Relaxed crystal structures

RhIr2 (Immm), relaxed in r2SCAN:
{"group": "Immm", "cell": {"a": 2.708, "b": 3.83, "c": 8.112}, "sites": [["Rh", "2a", 0, 0, 0], ["Ir", "4i", 0, 0, 0.3319]]}

Ir2Pd (P-3m1), relaxed in r2SCAN:
{"group": "P-3m1", "cell": {"a": 2.728, "c": 6.698}, "sites": [["Ir", "2d", "1/3", "2/3", 0.3393], ["Pd", "1a", 0, 0, 0]]}
